Relaxed surfaces of K5As4 (P21/c)

Miller indices refer to the conventional cell with roughly a = 6.7 Å, b = 6.4 Å, c = 14.5 Å, beta = 99.5°. A slab's termination, or an adsorbate's site, needn't be the most stable one. Unless it was free, the lattice is the bulk crystal's, which may come from another functional.

A (001) slab (16 As and 20 K atoms, net moment 3.5 μB), relaxed in r2SCAN+rVV10:
36
Lattice="6.4203 0 0 0 13.5246 0 0 0 29.7352" pbc="T T F"
K 5.76 13.49 8.172
K 2.004 10.431 8.81
K 1.92 3.296 8.856
As 5.12 3.145 10.042
As 5.126 10.181 9.994
K 3.63 7.207 10.274
As 0.315 8.397 10.708
K 3.417 0.407 10.804
As 0.256 1.527 11.076
As 3.471 4.109 11.662
As 3.487 10.813 11.786
K 0.33 5.301 11.996
K 0.308 11.911 12.257
As 1.927 8.996 12.516
As 1.9 2.479 12.73
K 5.121 8.738 13.599
K 5.083 2.257 13.821
K 3.21 5.58 14.868
K 3.21 12.342 14.868
K 1.337 8.903 15.914
K 1.3 2.422 16.136
As 4.52 8.682 17.005
As 4.493 2.164 17.219
K 6.112 12.773 17.479
K 6.09 5.859 17.739
As 2.934 0.347 17.949
As 2.949 7.052 18.073
As 6.164 9.633 18.659
K 3.003 10.754 18.931
As 6.105 2.764 19.027
K 2.79 3.953 19.461
As 1.295 0.979 19.741
As 1.3 8.015 19.694
K 4.416 0.729 20.925
K 4.501 7.864 20.88
K 0.66 11.195 21.563

A (11-1) slab (24 As and 30 K atoms, net moment 1.9 μB), relaxed in r2SCAN+rVV10 with the first 24 atoms held:
54
Lattice="9.3246 0 0 3.1894 14.495 0 0 0 30.2853" pbc="T T F"
K 8.948 9.374 12.333
As 4.756 4.358 12.461
K 2.26 2.222 12.777
K 5.35 11.301 12.955
As 2.854 9.164 13.271
K 7.986 4.148 13.399
K 5.683 0.949 14.067
K 2.394 5.898 14.344
As 9.214 12.002 14.314
As 11.569 11.219 14.574
As 4.969 4.047 14.927
K 0 0 15.143
K 6.257 7.247 15.143
As 7.545 10.448 15.358
As 0.945 3.276 15.712
K 10.12 8.597 15.942
As 3.3 2.493 15.972
K 6.831 13.546 16.218
K 4.528 10.347 16.887
As 9.66 5.331 17.014
K 7.164 3.194 17.331
K 10.254 12.273 17.508
As 7.758 10.137 17.824
K 3.566 5.121 17.952
K 5.458 9.168 7.391
K 9.773 10.245 8.445
K 8.928 0.638 8.632
As 7.604 8.028 9.42
K 6.741 4.668 9.538
As 4.403 10.992 9.786
K 10.398 6.195 10.149
As 6.797 10.315 10.144
K 7.318 13.712 10.135
As 9.336 3.082 10.592
As 2.694 9.482 10.789
As 5.308 2.279 11.18
K 5.167 7.593 11.402
As 7.662 1.507 11.529
K 11.245 12.624 11.617
K 1.269 1.871 18.668
As 4.852 12.988 18.757
K 7.347 6.902 18.883
As 7.206 12.216 19.105
As 9.82 5.013 19.496
As 3.178 11.413 19.693
As 5.717 4.18 20.142
K 2.116 8.3 20.137
K 5.196 0.783 20.151
As 8.111 3.503 20.499
K 5.773 9.827 20.747
As 4.91 6.467 20.866
K 3.586 13.857 21.653
K 2.741 4.25 21.841
K 7.056 5.327 22.894

A (100) slab (16 As and 20 K atoms, net moment 0.4 μB), relaxed in r2SCAN+rVV10:
36
Lattice="6.4203 0 0 0 14.371 0 0 0 28.9003" pbc="T T F"
K 0.714 0.383 8.104
K 6.037 4.556 8.58
K 3.534 11.841 8.639
As 2.9 4.368 9.733
As 0.24 11.711 9.835
K 4.991 8.897 10.544
K 4.474 1.66 10.735
As 1.266 2.792 10.799
As 1.842 10.064 10.819
As 4.484 5.505 11.325
K 1.32 6.663 11.389
As 5.039 12.718 11.49
K 1.812 13.788 11.776
As 6.128 3.931 12.394
As 3.458 11.035 12.458
K 2.885 3.72 13.604
K 0.276 10.824 13.645
K 3.172 8.175 14.337
K 6.382 1.236 14.564
K 6.095 5.691 15.297
K 3.486 12.957 15.255
As 0.247 12.747 16.442
As 2.918 5.479 16.507
K 5.023 9.994 17.124
As 1.829 11.064 17.41
K 4.531 2.747 17.512
As 1.274 3.905 17.575
As 4.477 6.619 18.102
As 5.052 13.718 18.081
K 1.263 7.75 18.165
K 1.781 0.513 18.356
As 3.45 12.071 19.065
As 6.11 5.042 19.167
K 2.827 4.855 20.321
K 0.324 11.941 20.261
K 3.924 9.028 20.797

A (122) slab (40 As and 50 K atoms, net moment 2.1 μB), relaxed in r2SCAN+rVV10 with the first 34 atoms held:
90
Lattice="14.9711 0 0 0.6174 15.7278 0 0 0 29.4727" pbc="T T F"
K 2.416 5.486 12.45
As 1.284 2.397 12.602
As 10.097 4.436 12.833
K 10.453 13.572 12.911
As 1.807 10.456 13.007
K 7.682 2.213 13.185
K 13.438 4.149 13.165
As 3.176 12.534 13.32
As 3.55 1.938 13.539
K 8.259 10.322 13.694
K 14.015 12.258 13.674
K 11.244 0.899 13.947
As 4.92 4.016 13.852
As 11.601 10.036 14.026
As 5.442 12.075 14.257
K 4.311 8.985 14.409
K 0 0 14.736
K 0.309 7.864 14.736
K 11.278 6.743 15.064
As 10.147 3.653 15.215
As 3.988 5.692 15.447
K 4.344 14.828 15.525
As 10.669 11.712 15.621
K 1.573 3.469 15.798
K 7.329 5.406 15.778
As 12.038 13.79 15.933
As 12.412 3.194 16.153
K 2.15 11.578 16.308
K 7.907 13.515 16.288
As 13.782 5.272 16.465
K 5.135 2.156 16.561
As 5.492 11.292 16.639
As 14.304 13.331 16.871
K 13.173 10.242 17.023
K 10.233 8.644 7.771
K 5.484 8.136 8.244
As 15.261 9.32 8.215
K 1.22 6.049 8.458
As 13.399 7.742 8.594
K 12.65 11.088 8.793
K 9.178 14.013 9.041
K 8.685 3.675 9.148
As 8.187 6.872 9.261
As 2.496 8.885 9.252
K 12.934 4.636 9.375
As 7.25 0.98 10.144
K 1.533 11.862 10.057
As 1.156 3.124 10.246
K 13.559 0.866 10.354
K 4.545 2.924 10.5
As 9.335 10.895 10.459
As 7.766 8.958 10.573
K 2.924 15.637 10.962
As 9.524 0.633 11.115
K 5.071 10.746 11.147
K 10.71 7.598 11.238
As 10.924 2.682 11.251
K 14.328 8.958 11.361
As 2.634 8.555 11.687
As 11.554 10.778 11.707
K 6.97 6.1 12.09
K 6.42 14.779 12.368
K 9.169 0.949 17.105
K 8.618 9.628 17.382
As 4.034 4.95 17.766
As 12.955 7.173 17.786
K 1.261 6.77 18.112
K 4.879 8.13 18.235
As 4.664 13.046 18.221
K 10.517 4.982 18.325
As 6.065 15.095 18.358
K 12.664 0.091 18.511
As 7.822 6.77 18.9
As 6.253 4.833 19.014
K 11.044 12.804 18.972
K 2.03 14.862 19.119
As 14.433 12.604 19.226
As 8.338 14.748 19.328
K 14.056 3.866 19.416
K 2.654 11.092 20.098
As 13.092 6.843 20.221
As 7.401 8.856 20.212
K 6.903 12.052 20.325
K 6.41 1.715 20.432
K 2.939 4.64 20.68
As 2.19 7.986 20.879
K 14.368 9.679 21.015
K 10.105 7.592 21.229
As 0.327 6.408 21.258
K 5.355 7.084 21.702

A (10-2) slab (16 As and 20 K atoms, net moment 3.8 μB), relaxed in r2SCAN+rVV10:
36
Lattice="6.4203 0 0 0 18.0412 0 0 0 24.9998" pbc="T T F"
K 4.411 3.103 7.789
K 5.219 12.124 7.789
K 6.091 6.606 8.486
K 3.54 15.626 8.486
As 1.295 3.804 8.762
As 1.915 12.825 8.762
As 2.933 5.658 9.233
As 0.277 14.679 9.233
K 0.39 0.151 9.604
K 2.82 9.172 9.604
As 6.146 3.368 10.615
As 3.484 12.388 10.615
As 4.548 5.224 11.116
As 5.082 14.245 11.116
K 2.958 2.379 11.219
K 0.252 11.399 11.219
K 1.384 5.816 12.078
K 1.826 14.837 12.078
K 5.036 8.042 12.922
K 4.594 17.062 12.922
K 6.168 2.459 13.78
K 3.462 11.48 13.78
As 1.872 8.634 13.883
As 1.338 17.654 13.883
As 2.936 1.47 14.385
As 0.274 10.491 14.385
K 3.6 4.686 15.395
K 6.03 13.707 15.395
As 3.487 8.2 15.766
As 6.143 17.22 15.766
As 4.505 1.033 16.238
As 5.125 10.054 16.238
K 0.33 7.252 16.513
K 2.881 16.273 16.513
K 1.201 1.734 17.211
K 2.009 10.755 17.211

A (001) slab (8 As and 10 K atoms, net moment 1.6 μB), relaxed in r2SCAN+rVV10 with the first 6 atoms held:
18
Lattice="6.4203 0 0 0 6.7623 0 0 0 28.5828" pbc="T T F"
As 3.459 4.04 11.783
K 0.313 5.214 12.201
As 1.904 2.27 12.602
K 5.099 2.047 13.715
K 3.21 5.58 14.868
K 1.322 2.351 16.02
K 5.913 0.44 7.764
K 1.999 3.61 8.826
As 5.114 3.303 10.032
K 3.474 0.378 10.527
As 0.271 1.562 10.845
As 4.523 2.136 17.119
K 6.114 5.966 17.543
As 2.953 0.362 17.956
As 6.139 2.883 18.873
K 2.811 4.046 19.26
As 1.338 1.14 19.685
K 4.591 0.82 20.743

A (101) slab (16 As and 20 K atoms, net moment 2.9 μB), relaxed in r2SCAN+rVV10 with the first 15 atoms held:
36
Lattice="6.4203 0 0 0 16.8591 0 0 0 29.1142" pbc="T T F"
K 1.322 3.882 12.466
K 0.313 8.643 12.806
As 4.516 2.826 12.88
As 1.306 0.113 13.391
K 3.523 11.154 13.466
K 4.532 15.915 13.805
As 6.171 1.76 14.435
K 3.21 6.599 14.557
As 0.249 11.438 14.679
K 1.888 14.142 15.309
K 2.897 2.044 15.648
As 5.114 13.086 15.723
As 1.904 10.373 16.234
K 6.107 4.555 16.309
K 5.099 9.316 16.648
K 3.719 7.43 7.87
K 2.684 3.199 8.98
As 0.426 7.737 9.004
K 2.149 10.481 9.464
As 5.265 9.396 10.009
K 6.045 0.722 10.641
As 2.035 6.689 10.602
K 5.205 5.645 10.922
As 3.587 8.372 11.609
K 6.297 12.905 11.629
As 2.951 1.172 11.815
As 3.465 12.032 17.286
K 0.125 0.193 17.43
As 2.925 4.815 17.467
K 1.404 7.607 18.212
K 0.331 12.378 18.422
As 4.513 6.475 18.459
As 1.281 3.781 19.076
K 4.411 2.714 19.591
As 6.125 5.461 20.066
K 2.876 5.744 21.157

A (201) slab (32 As and 40 K atoms, net moment 3.3 μB), relaxed in r2SCAN+rVV10 with the first 39 atoms held:
72
Lattice="6.4203 0 0 0 30.5905 0 0 0 31.6791" pbc="T T F"
K 6.107 18.704 12.48
K 0 14.025 12.706
K 0.313 9.347 12.932
As 6.171 2.281 13.253
K 1.888 28.31 13.28
As 1.904 24.434 13.488
As 5.114 27.194 13.491
As 2.961 18.757 13.725
K 5.099 23.319 13.699
K 3.523 11.691 14.047
K 3.21 7.013 14.273
K 2.897 2.334 14.498
K 1.322 21.297 14.847
As 3.459 25.859 14.82
As 1.306 17.421 15.055
As 4.516 20.182 15.058
As 0.249 11.745 15.292
K 4.532 16.306 15.266
K 6.107 4.679 15.614
K 0 0 15.84
K 0.313 25.912 16.065
K 1.888 14.284 16.413
As 6.171 18.846 16.387
As 1.904 10.409 16.622
As 5.114 13.169 16.624
K 5.099 9.294 16.832
As 2.961 4.732 16.859
K 3.523 28.256 17.181
K 3.21 23.578 17.406
K 2.897 18.899 17.632
K 1.322 7.272 17.98
As 3.459 11.833 17.954
As 1.306 3.396 18.188
As 4.516 6.157 18.191
K 4.532 2.281 18.399
As 0.249 28.31 18.426
K 6.107 21.244 18.747
K 0 16.565 18.973
K 0.313 11.887 19.199
K 3.541 9.009 7.946
As 0.3 9.095 9.072
K 6.106 2.06 9.388
K 0.577 28.276 9.68
K 1.994 11.721 10.048
As 5.141 10.573 10.333
As 2.952 2.112 10.55
K 5.041 6.677 10.538
As 1.915 7.821 10.485
K 3.582 25.586 10.938
K 1.401 4.696 11.701
As 3.502 9.288 11.747
As 1.313 0.818 11.938
As 4.535 3.557 11.865
As 0.27 25.763 12.131
K 4.536 30.307 12.096
As 6.159 4.828 19.537
K 1.783 0.274 19.742
K 5.03 25.837 19.718
As 1.85 26.917 19.745
As 5.06 29.659 19.775
As 2.828 21.305 19.974
K 3.707 9.358 20.462
K 2.862 4.918 20.705
K 1.184 23.846 21.134
As 3.451 28.301 21.118
As 4.376 22.779 21.271
As 1.158 20.016 21.366
K 4.303 18.829 21.638
K 0.322 28.431 22.31
As 5.988 21.455 22.657
K 3.861 25.656 23.406
K 2.708 21.499 23.823

A (121) slab (32 As and 40 K atoms, net moment 2 μB), relaxed in r2SCAN+rVV10 with the first 30 atoms held:
72
Lattice="14.9711 0 0 6.7263 14.7056 0 0 0 27.201" pbc="T T F"
K 10.453 13.68 11.808
K 8.259 10.343 12.001
As 18.147 12.586 12.025
As 10.147 3.51 12.313
As 11.601 10.002 12.276
K 14.015 12.252 12.326
K 4.311 8.9 12.467
K 15.28 7.739 12.589
K 11.278 6.577 12.712
K 1.573 3.225 12.853
As 3.988 5.475 12.903
As 20.413 11.968 12.866
As 12.412 2.892 13.154
K 7.329 5.135 13.178
K 5.135 1.797 13.371
As 13.782 4.881 13.83
K 8.862 0.772 13.987
As 10.669 11.368 14.144
K 19.315 14.452 14.604
K 17.121 11.115 14.796
As 12.038 13.358 14.821
As 4.038 4.282 15.108
As 5.492 10.774 15.072
K 7.907 13.024 15.121
K 13.173 9.672 15.262
K 9.171 8.511 15.385
K 5.169 7.349 15.508
K 10.435 3.997 15.649
As 12.85 6.247 15.698
As 14.304 12.739 15.662
K 2.122 0.28 7.727
K 12.413 13.886 8.547
As 7.832 9.906 8.809
K 16.669 12.272 8.879
K 10.458 8.197 9.21
K 14.195 9.602 9.304
As 9.227 11.84 9.275
K 17.478 5.6 9.514
K 6.938 6.723 9.493
K 19.9 10.918 9.56
As 1.183 2.561 9.695
K 7.664 2.686 9.848
As 17.272 8.99 9.853
As 11.503 11.193 10.085
As 10.065 4.869 10.218
K 13.361 4.181 10.307
K 11.155 1.098 10.484
As 3.502 2.031 10.461
K 6.719 14.37 10.928
As 4.884 4.071 11.003
As 16.648 10.564 11.651
K 16.23 5.889 15.738
As 6.288 3.735 16.092
K 13.84 2.67 16.444
As 7.825 5.697 16.376
As 19.568 12.168 16.917
K 6.402 0.602 17.316
As 20.944 14.189 17.527
K 11.12 12.022 17.654
K 2.483 2.44 17.79
As 14.426 11.452 17.785
As 12.913 5.281 17.943
As 7.309 7.523 17.969
K 16.843 13.674 18.078
As 8.214 13.833 18.2
K 17.586 9.706 18.364
K 6.995 10.702 18.445
As 15.237 4.771 18.739
K 5.045 5.427 18.711
As 16.838 6.501 18.805
K 14.044 8.175 18.751
K 9.827 5.853 19.015

A (103) slab (32 As and 40 K atoms, net moment 5.9 μB), relaxed in r2SCAN+rVV10 with the first 37 atoms held:
72
Lattice="6.4203 0 0 0 26.7209 0 0 0 32.1741" pbc="T T F"
As 1.306 19.385 12.411
K 0 15.256 12.5
As 6.171 21.32 12.655
K 4.532 18.605 13.236
K 6.107 24.646 13.161
K 1.322 1.413 13.557
K 2.897 22.093 13.632
As 2.961 25.42 14.138
As 1.904 8.89 14.205
K 3.21 4.762 14.293
As 4.516 0.634 14.382
As 3.459 10.825 14.449
K 5.099 8.11 15.029
K 3.523 14.152 14.955
K 0.313 11.599 15.426
K 1.888 17.64 15.351
As 0.249 14.925 15.932
As 1.306 25.117 15.998
K 0 20.989 16.087
As 6.171 0.331 16.242
As 5.114 16.86 16.176
K 6.107 3.658 16.748
K 4.532 24.337 16.823
K 1.322 7.146 17.145
K 2.897 1.104 17.219
As 2.961 4.431 17.725
As 1.904 14.623 17.792
K 3.21 10.494 17.881
As 4.516 6.366 17.969
As 3.459 16.558 18.036
K 3.523 19.884 18.542
K 5.099 13.843 18.617
K 1.888 23.372 18.938
K 0.313 17.331 19.013
As 0.249 20.658 19.519
K 0 0 19.674
As 5.114 22.593 19.763
K 3.581 2.828 7.857
K 1.922 6.376 8.241
As 0.347 3.523 8.791
As 5.158 5.421 9.046
K 5.844 10.407 9.212
K 6.069 18.888 9.641
K 1.237 22.364 9.886
As 2.944 19.663 10.546
As 1.977 3.181 10.683
As 4.503 21.591 10.787
K 3.134 25.987 10.764
As 3.528 5.136 10.92
K 5.193 2.449 11.418
K 3.552 8.393 11.442
K 2.136 11.946 11.637
K 0.372 5.91 11.831
As 0.295 9.231 12.338
As 5.164 11.15 12.595
As 1.283 4.113 19.58
As 6.127 6.034 19.837
K 6.164 9.34 20.349
K 4.396 3.373 20.532
K 1.389 12.854 20.732
K 2.789 6.814 20.795
As 3.014 10.102 21.276
K 3.033 16.574 21.426
As 1.939 20.362 21.385
As 4.592 12.043 21.452
As 3.491 22.301 21.631
K 5.256 19.658 22.358
K 0.382 23.09 22.506
As 1.41 9.917 23.177
As 6.218 11.826 23.357
K 4.669 9.066 23.905
K 2.98 12.622 24.224
